Relaxed surfaces of STeLa4O4 (P-3m1)

Miller indices refer to the conventional cell with roughly a = 4.1 Å, c = 14.5 Å. A slab's termination, or an adsorbate's site, needn't be the most stable one. Unless it was free, the lattice is the bulk crystal's, which may come from another functional.

A (01-12) slab (16 La, 16 O, 4 S and 4 Te atoms), relaxed in r2SCAN:
40
Lattice="4.1071 0 0 0 16.1775 0 0 0 27.2299" pbc="T T F"
O 2.054 11.257 8.137
O 0 2.775 8.264
Te 0 6.521 8.452
La 2.054 3.838 8.739
La 0 12.302 8.703
S 2.054 14.644 8.821
La 2.054 9.127 8.968
La 0 0.681 9.201
O 0 10.138 9.791
O 2.054 1.718 9.946
O 2.054 4.423 11.098
O 0 12.811 11.06
La 0 5.492 11.85
La 2.054 13.89 11.829
Te 2.054 8.074 11.983
La 0 10.675 12.14
S 0 16.169 12.057
La 2.054 2.278 12.246
O 2.054 11.754 12.935
O 0 3.372 12.982
O 2.054 14.369 14.248
O 0 5.987 14.295
La 0 15.463 14.984
La 2.054 7.067 15.089
S 2.054 1.573 15.173
Te 0 9.667 15.246
La 0 3.852 15.401
La 2.054 12.25 15.38
O 0 13.319 16.132
O 2.054 4.93 16.17
O 0 16.024 17.284
O 2.054 7.603 17.439
La 2.054 0.883 18.028
La 0 8.614 18.262
S 0 3.098 18.409
La 2.054 5.439 18.527
La 0 13.904 18.491
Te 2.054 11.221 18.778
O 2.054 14.967 18.966
O 0 6.484 19.093

A (01-11) slab (24 La, 24 O, 6 S and 6 Te atoms), relaxed in r2SCAN:
60
Lattice="8.2142 0 0 -2.0535 14.9585 0 0 0 26.0045" pbc="T T F"
Te 0.009 7.499 7.307
O 2.02 11.938 8.176
O 6.192 11.94 8.153
La 6.265 9.714 8.531
La 1.948 9.712 8.555
La 4.11 12.786 8.908
La -0.006 12.869 8.943
O 4.113 10.394 9.441
S -0.01 0.083 9.528
S 4.115 0.094 9.51
O -0.01 10.49 9.575
O 2.076 4.37 9.919
O 6.137 4.377 9.937
La 2.043 2.134 10.376
La 6.17 2.138 10.38
La 0.005 5.325 10.46
La 4.1 5.241 10.667
Te 2.069 7.886 11.187
Te 6.142 7.887 11.166
O 0.004 2.996 11.302
O 4.112 12.722 11.287
O -0.007 12.768 11.344
O 4.102 2.965 11.371
La 4.119 10.404 11.926
La -0.016 10.432 11.999
La 6.153 13.616 12.31
La 2.06 13.654 12.253
O 2.061 11.315 12.904
O 6.152 11.288 12.937
S 2.042 0.848 13.004
S 6.172 0.843 13
O 4.1 5.335 13.101
O 0.009 5.362 13.068
La 0.008 3.034 13.694
La 4.101 2.996 13.752
La 6.177 6.218 14.006
La 2.042 6.246 14.078
O 2.059 13.685 14.634
O 2.049 3.928 14.717
O 6.167 3.882 14.66
O 6.157 13.654 14.702
Te 0.018 8.763 14.839
Te 4.092 8.764 14.817
La 2.061 11.409 15.338
La 6.156 11.325 15.544
La -0.009 14.512 15.624
La 4.117 14.516 15.628
O 0.023 12.273 16.068
O 4.085 12.28 16.086
O 6.17 6.16 16.429
S 0.01 1.608 16.476
S 4.099 1.598 16.494
O 2.047 6.256 16.563
La 6.167 3.781 17.061
La 2.05 3.864 17.096
La 4.213 6.938 17.449
La -0.104 6.936 17.473
O 4.14 4.712 17.829
O -0.031 4.71 17.851
Te 6.152 9.151 18.697

A (01-13) slab (16 La, 16 O, 4 S and 4 Te atoms), relaxed in r2SCAN with the first 16 atoms held:
40
Lattice="4.1071 0 0 -2.0535 18.0268 0 0 0 26.4778" pbc="T T F"
Te 2.054 7.961 11.096
O 2.054 11.727 11.272
La 0 5.4 11.505
O 2.054 14.558 12.135
La 2.054 2.262 12.339
S 0 0 12.529
La 0 15.765 12.72
O 0 3.468 12.924
La 2.054 12.626 13.554
O 0 6.3 13.786
Te 0 10.066 13.963
O 0 13.832 14.139
La 2.054 7.506 14.372
O 0 16.664 15.001
La 0 4.368 15.206
S 2.054 2.105 15.396
Te 0 5.743 7.853
La 2.054 8.268 8.07
O 0 2.097 8.342
O 0 9.349 8.434
La 2.054 3.211 8.659
O 0 12.67 9.492
La 0 0.192 9.618
S 0 16.039 9.599
La 2.054 13.734 9.883
O 2.054 1.363 10.18
La 0 10.649 10.555
O 2.054 4.219 10.896
La 2.054 17.733 15.667
O 2.054 5.567 15.791
La 0 14.672 16.427
O 2.054 8.418 16.545
O 2.054 15.714 16.745
La 0 9.579 17.153
Te 2.054 12.137 17.224
O 0 0.915 17.834
La 2.054 6.513 18.01
La 2.054 1.988 18.165
S 0 4.18 18.307
O 0 7.628 18.378
